Relaxed structures from a DFT study of SiH2I adsorbed on Si-terminated TaSi2(10-12)

They can include metastable forms and reference structures, such as a clean host or a free molecule. Learned potentials proposed many of the starting structures, and made any amorphous part.

A slab (H2ISi61Ta27), relaxed in rev-vdW-DF2 with the first 45 atoms held:
91
Lattice="14.3049 0 0 -4.6427 10.6756 0 0 0 25" pbc="T T F"
Si 10.787 1.638 6
Si 6.519 2.264 6.038
Si -0.298 5.197 6
Si 9.74 5.822 6.038
Si 2.923 8.755 6
Si -1.344 9.381 6.038
Si 13.721 0.529 6.488
Si 2.636 4.087 6.488
Si 5.857 7.646 6.488
Ta 8.317 0.564 6.88
Si 4.068 1.101 6.86
Ta 11.538 4.123 6.88
Si 7.289 4.66 6.86
Ta 0.454 7.681 6.88
Si 10.509 8.218 6.86
Ta 0.257 3.004 7.31
Ta 3.478 6.563 7.31
Ta 6.698 10.121 7.31
Ta 1.67 0.107 7.74
Ta 4.891 3.665 7.74
Ta 8.112 7.224 7.74
Si 9.069 3.049 7.759
Si -2.015 6.607 7.759
Si 1.205 10.166 7.759
Si 12.182 1.921 8.132
Si 1.098 5.48 8.132
Si 4.319 9.038 8.132
Si 6.761 2.045 8.581
Si 2.493 2.671 8.62
Si 9.981 5.604 8.581
Si 5.714 6.229 8.62
Si -1.103 9.162 8.581
Si 8.935 9.788 8.62
Si 9.695 0.936 9.069
Si -1.389 4.494 9.069
Si 1.831 8.053 9.069
Si 0.042 1.508 9.442
Si 3.263 5.067 9.442
Si 6.483 8.625 9.442
Ta 4.291 0.971 9.461
Ta 7.512 4.53 9.461
Ta 10.733 8.088 9.461
Ta 10.536 3.411 9.891
Ta -0.548 6.97 9.891
Ta 2.672 10.528 9.891
Ta 11.946 0.517 10.298
Si 5.058 3.452 10.313
Ta 0.871 4.067 10.302
Si 8.266 7.001 10.31
Ta 4.084 7.627 10.297
Si -2.812 10.562 10.328
Si 8.178 2.323 10.693
Si 11.4 5.885 10.695
Si 0.312 9.448 10.703
Si 12.772 3.088 11.177
Si 1.681 6.649 11.173
Si 9.136 9.564 11.219
Si 4.915 10.2 11.169
Si 2.699 2.443 11.301
Si 5.926 6.018 11.257
Si 8.876 4.923 11.713
Si -2.222 8.478 11.725
Si 5.623 1.353 11.763
Ta 0.268 1.407 12.023
Ta 3.494 5.001 12.005
Ta 6.729 8.526 12.021
Si 10.406 1.924 12.204
Si -0.69 5.482 12.205
Si 2.56 9.025 12.18
Ta 6.57 3.788 12.38
Ta 9.763 7.344 12.384
Ta 3.313 0.199 12.454
Ta 7.912 0.913 12.835
Ta 11.135 4.476 12.84
Ta 0.05 8.021 12.839
Si 12.204 0.262 12.941
Si 1.102 3.828 12.942
Si 4.357 7.38 12.945
Si 4.203 2.829 13.245
Si 7.367 6.223 13.245
Si -3.804 9.778 13.233
Si 12.733 2.623 13.581
Si 8.874 3.308 13.61
Si 1.674 6.198 13.58
Si -2.215 6.867 13.621
Si 4.901 9.759 13.571
Si 1.069 10.35 13.614
H 2.851 0.116 14.387
Si 3.269 1.563 14.943
H 1.976 2.001 15.545
I 4.784 0.998 16.817

A slab (H2ISi61Ta27), relaxed in rev-vdW-DF2 with the first 45 atoms held:
91
Lattice="14.3049 0 0 -4.6427 10.6756 0 0 0 25" pbc="T T F"
Si 10.787 1.638 6
Si 6.519 2.264 6.038
Si -0.298 5.197 6
Si 9.74 5.822 6.038
Si 2.923 8.755 6
Si -1.344 9.381 6.038
Si 13.721 0.529 6.488
Si 2.636 4.087 6.488
Si 5.857 7.646 6.488
Ta 8.317 0.564 6.88
Si 4.068 1.101 6.86
Ta 11.538 4.123 6.88
Si 7.289 4.66 6.86
Ta 0.454 7.681 6.88
Si 10.509 8.218 6.86
Ta 0.257 3.004 7.31
Ta 3.478 6.563 7.31
Ta 6.698 10.121 7.31
Ta 1.67 0.107 7.74
Ta 4.891 3.665 7.74
Ta 8.112 7.224 7.74
Si 9.069 3.049 7.759
Si -2.015 6.607 7.759
Si 1.205 10.166 7.759
Si 12.182 1.921 8.132
Si 1.098 5.48 8.132
Si 4.319 9.038 8.132
Si 6.761 2.045 8.581
Si 2.493 2.671 8.62
Si 9.981 5.604 8.581
Si 5.714 6.229 8.62
Si -1.103 9.162 8.581
Si 8.935 9.788 8.62
Si 9.695 0.936 9.069
Si -1.389 4.494 9.069
Si 1.831 8.053 9.069
Si 0.042 1.508 9.442
Si 3.263 5.067 9.442
Si 6.483 8.625 9.442
Ta 4.291 0.971 9.461
Ta 7.512 4.53 9.461
Ta 10.733 8.088 9.461
Ta 10.536 3.411 9.891
Ta -0.548 6.97 9.891
Ta 2.672 10.528 9.891
Ta 11.948 0.511 10.298
Si 5.054 3.446 10.329
Ta 0.862 4.075 10.299
Si 8.276 7.011 10.312
Ta 4.093 7.626 10.296
Si -2.819 10.559 10.31
Si 8.174 2.329 10.703
Si 11.399 5.882 10.694
Si 0.316 9.443 10.695
Si 2.695 2.446 11.219
Si 12.778 3.083 11.168
Si 1.688 6.646 11.173
Si 4.903 10.206 11.174
Si 5.913 6.001 11.31
Si 9.144 9.576 11.258
Si 5.641 1.362 11.725
Si -2.207 8.482 11.712
Si 8.845 4.91 11.754
Ta 0.288 1.409 12.021
Ta 3.486 4.967 12.015
Ta 6.711 8.552 12.009
Si 10.418 1.91 12.185
Si -0.677 5.482 12.205
Si 2.53 9.039 12.202
Ta 3.321 0.227 12.384
Ta 9.791 7.348 12.379
Ta 6.532 3.761 12.465
Ta 7.914 0.902 12.837
Ta 11.13 4.472 12.835
Ta 0.052 8.034 12.839
Si 12.221 0.259 12.946
Si 1.124 3.83 12.943
Si 4.311 7.376 12.941
Si 4.056 2.663 13.235
Si -3.714 9.782 13.243
Si 7.436 6.382 13.251
Si 12.767 2.645 13.567
Si 8.923 3.245 13.614
Si 1.681 6.205 13.58
Si -2.208 6.868 13.61
Si 4.889 9.749 13.579
Si 1.006 10.425 13.621
H 6.048 3.695 14.403
Si 6.693 5.042 14.991
H 7.688 4.572 15.993
I 4.745 5.871 16.312

A slab (H2ISi61Ta27), relaxed in rev-vdW-DF2 with the first 45 atoms held:
91
Lattice="14.3049 0 0 -4.6427 10.6756 0 0 0 25" pbc="T T F"
Si 10.787 1.638 6
Si 6.519 2.264 6.038
Si -0.298 5.197 6
Si 9.74 5.822 6.038
Si 2.923 8.755 6
Si -1.344 9.381 6.038
Si 13.721 0.529 6.488
Si 2.636 4.087 6.488
Si 5.857 7.646 6.488
Ta 8.317 0.564 6.88
Si 4.068 1.101 6.86
Ta 11.538 4.123 6.88
Si 7.289 4.66 6.86
Ta 0.454 7.681 6.88
Si 10.509 8.218 6.86
Ta 0.257 3.004 7.31
Ta 3.478 6.563 7.31
Ta 6.698 10.121 7.31
Ta 1.67 0.107 7.74
Ta 4.891 3.665 7.74
Ta 8.112 7.224 7.74
Si 9.069 3.049 7.759
Si -2.015 6.607 7.759
Si 1.205 10.166 7.759
Si 12.182 1.921 8.132
Si 1.098 5.48 8.132
Si 4.319 9.038 8.132
Si 6.761 2.045 8.581
Si 2.493 2.671 8.62
Si 9.981 5.604 8.581
Si 5.714 6.229 8.62
Si -1.103 9.162 8.581
Si 8.935 9.788 8.62
Si 9.695 0.936 9.069
Si -1.389 4.494 9.069
Si 1.831 8.053 9.069
Si 0.042 1.508 9.442
Si 3.263 5.067 9.442
Si 6.483 8.625 9.442
Ta 4.291 0.971 9.461
Ta 7.512 4.53 9.461
Ta 10.733 8.088 9.461
Ta 10.536 3.411 9.891
Ta -0.548 6.97 9.891
Ta 2.672 10.528 9.891
Ta 11.945 0.516 10.304
Si 5.048 3.449 10.307
Ta 0.867 4.074 10.303
Si 8.26 6.997 10.303
Ta 4.081 7.632 10.3
Si -2.81 10.558 10.308
Si 8.176 2.327 10.694
Si 11.401 5.872 10.694
Si 0.315 9.444 10.711
Si 12.78 3.077 11.178
Si 1.689 6.64 11.162
Si 9.14 9.581 11.226
Si 4.915 10.194 11.168
Si 2.7 2.468 11.258
Si 5.922 6.023 11.26
Si 5.658 1.377 11.691
Si 8.865 4.92 11.713
Si -2.193 8.479 11.749
Ta 0.294 1.413 12.018
Ta 3.511 4.965 12.016
Ta 6.734 8.527 12.022
Si 10.395 1.907 12.202
Si -0.704 5.502 12.222
Si 2.533 9.048 12.209
Ta 3.321 0.247 12.379
Ta 6.541 3.795 12.38
Ta 9.74 7.365 12.372
Ta 7.911 0.909 12.834
Ta 11.122 4.432 12.815
Si 4.349 7.389 12.934
Ta 0.095 8.049 12.894
Si 12.226 0.238 12.951
Si 1.1 3.817 12.953
Si 4.159 2.675 13.229
Si 7.383 6.23 13.236
Si -3.771 9.814 13.226
Si 1.718 6.165 13.543
Si 12.716 2.582 13.578
Si 8.856 3.307 13.614
Si -2.358 6.776 13.628
Si 4.904 9.764 13.573
Si 1.004 10.504 13.612
H 0.171 8.401 14.831
Si -1.153 7.683 15.385
H -0.591 6.725 16.375
I -2.162 9.569 16.619

A slab (H2ISi61Ta27), relaxed in rev-vdW-DF2 with the first 45 atoms held:
91
Lattice="14.3049 0 0 -4.6427 10.6756 0 0 0 25" pbc="T T F"
Si 10.787 1.638 6
Si 6.519 2.264 6.038
Si -0.298 5.197 6
Si 9.74 5.822 6.038
Si 2.923 8.755 6
Si -1.344 9.381 6.038
Si 13.721 0.529 6.488
Si 2.636 4.087 6.488
Si 5.857 7.646 6.488
Ta 8.317 0.564 6.88
Si 4.068 1.101 6.86
Ta 11.538 4.123 6.88
Si 7.289 4.66 6.86
Ta 0.454 7.681 6.88
Si 10.509 8.218 6.86
Ta 0.257 3.004 7.31
Ta 3.478 6.563 7.31
Ta 6.698 10.121 7.31
Ta 1.67 0.107 7.74
Ta 4.891 3.665 7.74
Ta 8.112 7.224 7.74
Si 9.069 3.049 7.759
Si -2.015 6.607 7.759
Si 1.205 10.166 7.759
Si 12.182 1.921 8.132
Si 1.098 5.48 8.132
Si 4.319 9.038 8.132
Si 6.761 2.045 8.581
Si 2.493 2.671 8.62
Si 9.981 5.604 8.581
Si 5.714 6.229 8.62
Si -1.103 9.162 8.581
Si 8.935 9.788 8.62
Si 9.695 0.936 9.069
Si -1.389 4.494 9.069
Si 1.831 8.053 9.069
Si 0.042 1.508 9.442
Si 3.263 5.067 9.442
Si 6.483 8.625 9.442
Ta 4.291 0.971 9.461
Ta 7.512 4.53 9.461
Ta 10.733 8.088 9.461
Ta 10.536 3.411 9.891
Ta -0.548 6.97 9.891
Ta 2.672 10.528 9.891
Ta 11.946 0.516 10.299
Si 5.049 3.443 10.309
Ta 0.863 4.073 10.304
Si 8.269 7.007 10.307
Ta 4.087 7.632 10.3
Si -2.824 10.557 10.301
Si 8.179 2.329 10.708
Si 11.397 5.886 10.694
Si 0.318 9.43 10.692
Si 2.704 2.471 11.245
Si 12.779 3.078 11.169
Si 1.695 6.634 11.178
Si 4.911 10.194 11.151
Si 5.918 6.026 11.264
Si 9.142 9.581 11.258
Si 5.67 1.359 11.739
Si 8.878 4.933 11.692
Si -2.219 8.479 11.711
Ta 0.294 1.409 12.021
Ta 3.515 4.973 12.02
Ta 6.732 8.523 12.018
Si 10.399 1.932 12.206
Si -0.688 5.466 12.204
Si 2.52 9.058 12.232
Ta 3.295 0.247 12.37
Ta 6.54 3.801 12.383
Ta 9.762 7.353 12.381
Ta 11.132 4.466 12.834
Ta 0.036 7.991 12.813
Si 12.214 0.274 12.934
Ta 7.96 0.932 12.885
Si 4.319 7.382 12.949
Si 1.138 3.803 12.952
Si 4.136 2.692 13.236
Si 7.387 6.231 13.229
Si -3.702 9.787 13.234
Si 4.962 9.751 13.537
Si 12.765 2.645 13.574
Si 8.868 3.38 13.611
Si 1.641 6.154 13.58
Si -2.229 6.867 13.612
Si 0.858 10.339 13.619
H 8.051 1.237 14.833
Si 6.729 0.51 15.38
H 6.175 1.573 16.263
I 3.046 9.379 16.764

A slab (H2ISi61Ta27), relaxed in rev-vdW-DF2 with the first 45 atoms held:
91
Lattice="14.3049 0 0 -4.6427 10.6756 0 0 0 25" pbc="T T F"
Si 10.787 1.638 6
Si 6.519 2.264 6.038
Si -0.298 5.197 6
Si 9.74 5.822 6.038
Si 2.923 8.755 6
Si -1.344 9.381 6.038
Si 13.721 0.529 6.488
Si 2.636 4.087 6.488
Si 5.857 7.646 6.488
Ta 8.317 0.564 6.88
Si 4.068 1.101 6.86
Ta 11.538 4.123 6.88
Si 7.289 4.66 6.86
Ta 0.454 7.681 6.88
Si 10.509 8.218 6.86
Ta 0.257 3.004 7.31
Ta 3.478 6.563 7.31
Ta 6.698 10.121 7.31
Ta 1.67 0.107 7.74
Ta 4.891 3.665 7.74
Ta 8.112 7.224 7.74
Si 9.069 3.049 7.759
Si -2.015 6.607 7.759
Si 1.205 10.166 7.759
Si 12.182 1.921 8.132
Si 1.098 5.48 8.132
Si 4.319 9.038 8.132
Si 6.761 2.045 8.581
Si 2.493 2.671 8.62
Si 9.981 5.604 8.581
Si 5.714 6.229 8.62
Si -1.103 9.162 8.581
Si 8.935 9.788 8.62
Si 9.695 0.936 9.069
Si -1.389 4.494 9.069
Si 1.831 8.053 9.069
Si 0.042 1.508 9.442
Si 3.263 5.067 9.442
Si 6.483 8.625 9.442
Ta 4.291 0.971 9.461
Ta 7.512 4.53 9.461
Ta 10.733 8.088 9.461
Ta 10.536 3.411 9.891
Ta -0.548 6.97 9.891
Ta 2.672 10.528 9.891
Ta 11.942 0.518 10.299
Si 5.045 3.437 10.318
Ta 0.864 4.069 10.293
Si 8.258 6.991 10.305
Ta 4.085 7.631 10.303
Si -2.802 10.577 10.33
Si 8.182 2.322 10.694
Si 11.405 5.881 10.692
Si 0.309 9.44 10.707
Si 12.767 3.079 11.166
Si 1.684 6.643 11.175
Si 9.108 9.557 11.191
Si 4.917 10.199 11.17
Si 2.683 2.444 11.264
Si 5.921 6.014 11.266
Si 5.66 1.327 11.72
Si 8.877 4.903 11.706
Si -2.214 8.477 11.724
Ta 0.272 1.414 12.004
Ta 3.498 4.981 12.021
Ta 6.732 8.521 12.025
Si 10.409 1.917 12.21
Si -0.684 5.482 12.197
Si 2.549 9.028 12.2
Ta 6.563 3.782 12.387
Ta 9.761 7.333 12.363
Ta 3.325 0.235 12.482
Ta 7.923 0.91 12.839
Ta 11.136 4.47 12.837
Si 12.23 0.27 12.945
Si 1.095 3.801 12.945
Si 4.345 7.383 12.948
Ta 0.044 8.025 12.851
Si 4.222 2.747 13.166
Si 7.404 6.224 13.231
Si -3.782 9.766 13.219
Si 12.795 2.67 13.578
Si 8.882 3.31 13.62
Si 1.655 6.174 13.576
Si -2.216 6.844 13.616
Si 4.909 9.755 13.571
Si 1.067 10.391 13.624
H 3.221 0.73 14.383
Si -2.532 10.418 15.027
H -1.835 9.559 16.028
I 0.983 1.516 16.376
